Relaxed structures: P42/mnm CoGa3(001) on Fm-3m TiC(100)

1 cell of CoGa3(001) on 4 of TiC(100), with [010] along [011]; the film is strained by −0.7% and −0.7% in the plane and +1.0% along its normal. The learned potential PET-MAD placed the film on the substrate, for up to three pairs of terminations. DFT then relaxed up to 6 Å on each side of the interface, with the rest of the substrate held and the rest of the film rigid, and the same atoms of each slab alone.

The interface (24 C, 8 Co, 24 Ga and 24 Ti atoms), relaxed in r2SCAN+rVV10:
80
Lattice="6.1178 0 0 0 6.1178 0 0 0 38.4" pbc="T T F"
C 3.058 0 7.23
C 6.117 0 7.23
C 3.058 3.059 7.23
C 6.117 3.059 7.23
Ti 1.528 1.53 7.331
Ti 4.587 1.53 7.331
Ti 1.528 4.589 7.331
Ti 4.587 4.589 7.331
Ti 3.058 0.002 9.42
Ti 6.117 0.002 9.42
C 1.528 1.529 9.403
C 4.587 1.529 9.403
Ti 3.058 3.061 9.42
Ti 6.117 3.061 9.42
C 1.528 4.588 9.403
C 4.587 4.588 9.403
Ti 1.528 1.532 11.565
Ti 4.587 1.532 11.565
C 0 3.058 11.557
C 3.059 3.058 11.557
Ti 1.528 4.591 11.565
Ti 4.587 4.591 11.565
C 0 6.117 11.557
C 3.059 6.117 11.557
Ti 6.117 0.001 13.716
C 1.529 1.531 13.743
C 4.588 1.531 13.718
Ti 3.059 3.06 13.716
Ti 6.115 3.062 13.714
C 1.529 4.59 13.718
C 4.588 4.59 13.735
Ti 3.061 6.117 13.714
Ti 1.53 1.531 15.828
Ti 4.588 4.59 15.845
C 0.016 0.017 15.914
C 3.056 0.004 15.887
Ti 4.588 1.531 15.863
C 3.043 3.044 15.914
C 0.003 3.058 15.887
Ti 1.53 4.59 15.863
Ti 0.02 0.021 17.991
C 4.589 1.531 17.99
Ti 3.039 3.041 17.992
Ti 6.062 3.117 17.973
C 1.53 4.591 17.991
Ti 3.116 6.063 17.973
C 4.589 4.59 18.057
C 1.53 1.532 18.426
Ga 4.592 1.533 19.998
Ga 1.532 4.594 19.998
Co 2.354 0.714 20.223
Co 0.712 2.355 20.223
Ga 0.481 0.483 21.618
Ga 2.589 2.591 21.613
Ga 5.567 3.62 21.727
Ga 3.619 5.569 21.727
Ga 4.593 1.536 23.308
Ga 1.534 4.594 23.306
Co 3.667 3.669 23.36
Co 5.519 5.521 23.362
Ga 5.545 3.645 24.894
Ga 3.64 5.548 24.892
Ga 0.58 0.58 25.024
Ga 2.49 2.49 25.021
Co 2.483 0.586 26.557
Ga 4.595 1.535 26.555
Co 0.586 2.487 26.555
Ga 1.542 4.592 26.556
Ga 0.592 0.593 28.105
Ga 2.483 2.478 28.1
Ga 5.54 3.643 28.233
Ga 3.64 5.549 28.239
Ga 4.589 1.537 29.848
Co 3.657 3.659 29.778
Ga 1.529 4.586 29.827
Co 5.53 5.532 29.777
Ga 0.703 0.686 31.203
Ga 2.361 2.391 31.215
Ga 5.671 3.518 31.224
Ga 3.505 5.673 31.206

The strained slab of P42/mnm CoGa3(001) alone (8 Co and 24 Ga atoms), relaxed in r2SCAN+rVV10:
32
Lattice="6.1178 0 0 0 6.1178 0 0 0 25.6" pbc="T T F"
Ga 4.602 1.541 7.116
Ga 1.54 4.603 7.115
Co 2.433 0.652 7.527
Co 0.65 2.436 7.528
Ga 0.52 0.522 8.844
Ga 2.567 2.568 8.838
Ga 5.525 3.678 8.955
Ga 3.676 5.528 8.957
Ga 4.6 1.544 10.485
Ga 1.541 4.6 10.484
Co 3.657 3.659 10.605
Co 5.544 5.546 10.606
Ga 5.558 3.647 12.117
Ga 3.642 5.561 12.113
Ga 0.592 0.591 12.265
Ga 2.494 2.492 12.263
Co 2.491 0.593 13.804
Ga 4.603 1.542 13.802
Co 0.594 2.494 13.801
Ga 1.55 4.599 13.802
Ga 2.491 2.486 15.347
Ga 0.6 0.6 15.352
Ga 5.548 3.651 15.479
Ga 3.648 5.557 15.486
Co 3.665 3.666 17.024
Co 5.538 5.54 17.023
Ga 4.597 1.544 17.094
Ga 1.537 4.593 17.074
Ga 0.711 0.694 18.45
Ga 2.369 2.398 18.461
Ga 5.679 3.526 18.471
Ga 3.513 5.68 18.452

The interface (24 C, 8 Co, 24 Ga and 24 Ti atoms), relaxed in r2SCAN+rVV10:
80
Lattice="6.1178 0 0 0 6.1178 0 0 0 38.4" pbc="T T F"
C 3.058 0 6.926
C 6.117 0 6.926
C 3.058 3.059 6.926
C 6.117 3.059 6.926
Ti 1.528 1.53 7.027
Ti 4.587 1.53 7.027
Ti 1.528 4.589 7.027
Ti 4.587 4.589 7.027
Ti 3.058 0.002 9.116
Ti 6.117 0.002 9.116
C 1.528 1.529 9.099
C 4.587 1.529 9.099
Ti 3.058 3.061 9.116
Ti 6.117 3.061 9.116
C 1.528 4.588 9.099
C 4.587 4.588 9.099
Ti 1.528 1.532 11.26
Ti 4.587 1.532 11.26
C 0 3.058 11.252
C 3.059 3.058 11.252
Ti 1.528 4.591 11.26
Ti 4.587 4.591 11.26
C 0 6.117 11.252
C 3.059 6.117 11.252
Ti 3.06 0.001 13.412
Ti 6.116 0.002 13.417
C 1.527 1.531 13.421
C 4.586 1.53 13.428
Ti 3.058 3.059 13.418
Ti 6.116 3.058 13.406
C 1.53 4.59 13.417
C 4.587 4.592 13.424
Ti 1.534 4.597 15.549
C 3.064 0.005 15.613
C 6.113 0.002 15.604
Ti 1.525 1.522 15.556
Ti 4.582 1.526 15.569
C 3.061 3.056 15.593
C 6.109 3.059 15.565
Ti 4.586 4.599 15.554
Ti 6.105 3.072 17.576
Ti 3.064 0.002 17.697
C 1.516 1.529 17.704
Ti 3.054 3.05 17.665
C 1.543 4.588 17.682
Ti 6.115 6.113 17.718
C 4.595 4.605 17.753
C 4.572 1.545 17.852
Ga 0.958 1.827 19.656
Ga 1.586 4.309 19.664
Co 4.623 1.777 19.785
Ga 4.854 4.307 19.793
Ga 2.815 0.404 20.619
Co 0.408 5.958 20.767
Ga 3.589 2.753 21.959
Ga 0.144 1.638 22.173
Ga 4.77 5.595 22.151
Ga 1.471 4.56 22.285
Ga 2.589 0.626 23.477
Co 1.597 2.701 23.732
Ga 5.525 3.516 23.76
Co 3.45 4.577 23.753
Ga 3.435 2.711 25.288
Ga 1.577 4.576 25.278
Ga 0.385 1.505 25.366
Ga 4.635 5.764 25.371
Co 4.619 1.53 26.904
Co 0.399 5.748 26.916
Ga 2.5 0.583 26.997
Ga 5.578 3.636 26.983
Ga 4.596 5.723 28.438
Ga 0.34 1.513 28.514
Ga 3.508 2.658 28.652
Ga 1.538 4.623 28.678
Co 1.585 2.706 30.018
Co 3.498 4.636 30.162
Ga 2.007 0.448 30.459
Ga 5.667 3.683 30.494
Ga 4.586 0.358 31.173
Ga 3.411 2.642 31.492

The strained slab of P42/mnm CoGa3(001) alone (8 Co and 24 Ga atoms), relaxed in r2SCAN+rVV10:
32
Lattice="6.1178 0 0 0 6.1178 0 0 0 25.6" pbc="T T F"
Ga 0.313 1.547 6.67
Ga 1.525 3.831 6.965
Ga 2.614 0.502 7.636
Ga 5.1 3.732 7.641
Co 0.459 5.666 7.958
Co 4.634 1.488 8.132
Ga 4.598 5.663 9.413
Ga 0.451 1.51 9.484
Ga 3.394 2.713 9.595
Ga 1.535 4.606 9.717
Ga 2.556 0.575 11.1
Ga 5.564 3.587 11.103
Co 1.57 2.666 11.222
Co 3.482 4.573 11.213
Ga 1.593 4.553 12.75
Ga 0.401 1.482 12.838
Ga 3.452 2.688 12.759
Ga 4.652 5.741 12.842
Co 4.636 1.507 14.376
Co 0.416 5.725 14.387
Ga 2.517 0.56 14.469
Ga 5.595 3.613 14.454
Ga 4.612 5.7 15.91
Ga 0.356 1.49 15.985
Ga 3.524 2.635 16.123
Ga 1.554 4.6 16.149
Co 1.602 2.682 17.49
Co 3.515 4.613 17.633
Ga 2.024 0.424 17.931
Ga 5.684 3.66 17.966
Ga 4.602 0.334 18.644
Ga 3.428 2.619 18.963

The interface (24 C, 8 Co, 24 Ga and 24 Ti atoms), relaxed in r2SCAN+rVV10:
80
Lattice="6.1178 0 0 0 6.1178 0 0 0 38.4" pbc="T T F"
C 3.058 0 7.033
C 6.117 0 7.033
C 3.058 3.059 7.033
C 6.117 3.059 7.033
Ti 1.528 1.53 7.134
Ti 4.587 1.53 7.134
Ti 1.528 4.589 7.134
Ti 4.587 4.589 7.134
Ti 3.058 0.002 9.223
Ti 6.117 0.002 9.223
C 1.528 1.529 9.206
C 4.587 1.529 9.206
Ti 3.058 3.061 9.223
Ti 6.117 3.061 9.223
C 1.528 4.588 9.206
C 4.587 4.588 9.206
Ti 1.528 1.532 11.367
Ti 4.587 1.532 11.367
C 0 3.058 11.36
C 3.059 3.058 11.36
Ti 1.528 4.591 11.367
Ti 4.587 4.591 11.367
C 0 6.117 11.36
C 3.059 6.117 11.36
Ti 3.058 0 13.514
Ti 6.117 0 13.504
C 1.527 1.528 13.535
C 4.586 1.532 13.537
Ti -0.001 3.059 13.514
Ti 3.058 3.059 13.509
C 1.531 4.587 13.537
C 4.59 4.591 13.535
Ti 1.522 1.522 15.642
Ti 4.582 1.535 15.642
Ti 1.535 4.582 15.643
Ti 4.594 4.595 15.642
C -0.001 0 15.673
C 3.058 0 15.718
C -0.001 3.059 15.718
C 3.058 3.059 15.701
Ti 6.117 -0.001 17.686
Ti 3.058 3.058 17.718
Ti 0 3.058 17.769
Ti 3.058 6.117 17.769
C 1.503 1.502 17.914
C 4.553 1.564 17.935
C 1.564 4.553 17.934
C 4.614 4.614 17.914
Ga 0.974 0.97 19.912
Ga 5.145 5.141 19.912
Ga 4.2 1.914 19.991
Ga 1.915 4.199 19.991
Ga 0.001 3.055 21.329
Ga 3.06 6.114 21.329
Co 2.155 2.15 21.539
Co 3.964 3.959 21.538
Ga 4.029 2.085 23.047
Ga 2.09 4.023 23.046
Ga 0.981 0.974 23.202
Ga 5.14 5.132 23.202
Co 5.17 0.944 24.719
Ga 0.004 3.053 24.695
Co 0.95 5.164 24.718
Ga 3.061 6.109 24.691
Ga 0.932 0.924 26.279
Ga 5.19 5.181 26.283
Ga 3.986 2.125 26.36
Ga 2.128 3.994 26.371
Co 2.117 2.116 27.908
Co 4 3.996 27.909
Ga 6.114 3.05 27.985
Ga 3.055 6.114 27.988
Ga 3.991 2.118 29.517
Ga 2.119 3.993 29.514
Ga 5.11 5.103 29.649
Ga 1.016 1.008 29.658
Co 5.216 0.896 30.991
Co 0.902 5.211 30.994
Ga 0.002 3.051 31.387
Ga 3.06 6.108 31.385

The strained slab of P42/mnm CoGa3(001) alone (8 Co and 24 Ga atoms), relaxed in r2SCAN+rVV10:
32
Lattice="6.1178 0 0 0 6.1178 0 0 0 25.6" pbc="T T F"
Ga 4.186 2.204 7.113
Ga 1.935 3.898 7.109
Ga 0.42 1.12 7.186
Ga 5.706 4.994 7.212
Ga 3.059 6.108 8.161
Co 2.141 2.032 8.558
Co 3.982 4.067 8.565
Ga 0 3.043 8.899
Ga 3.948 2.041 10.099
Ga 2.164 4.064 10.091
Ga 0.993 0.844 10.221
Ga 5.128 5.254 10.226
Co 5.165 0.949 11.812
Ga 0.006 3.049 11.767
Co 0.955 5.153 11.812
Ga 3.062 6.107 11.824
Ga 0.933 0.921 13.369
Ga 3.987 2.122 13.45
Ga 5.19 5.178 13.373
Ga 2.128 3.991 13.461
Co 2.118 2.112 14.998
Co 4.001 3.993 14.999
Ga 6.115 3.047 15.075
Ga 3.056 6.11 15.078
Ga 3.991 2.115 16.607
Ga 2.12 3.989 16.604
Ga 1.017 1.005 16.748
Ga 5.111 5.1 16.739
Co 5.217 0.892 18.081
Co 0.903 5.208 18.084
Ga 0.003 3.048 18.477
Ga 3.061 6.105 18.475
